Relaxed structures from a DFT study of the gas-phase ligand exchange Al(CH3)2Cl + SiH2Cl2 → Al(CH3)Cl2 + SiH2ClCH3

They can include metastable forms and fragments. Learned potentials proposed many of the starting structures.

The products' complex (1 Al, 2 C, 3 Cl, 8 H and 1 Si atoms, singlet), relaxed in ωB97X-D3(BJ):
15
pbc="F F F"
Al 1.174 -0.911 0.229
C -1.104 1.515 -1.728
H -1.567 0.692 -2.292
H -0.014 1.451 -1.844
H -1.452 2.472 -2.151
C 1.647 -2.214 1.573
H 1.007 -3.109 1.509
H 1.56 -1.797 2.589
H 2.69 -2.546 1.438
Cl 1.881 1.087 0.393
Cl -1.159 -0.481 0.837
Si -1.597 1.449 0.047
H -0.914 2.402 0.939
H -3.063 1.505 0.242
Cl 0.91 -1.515 -1.782
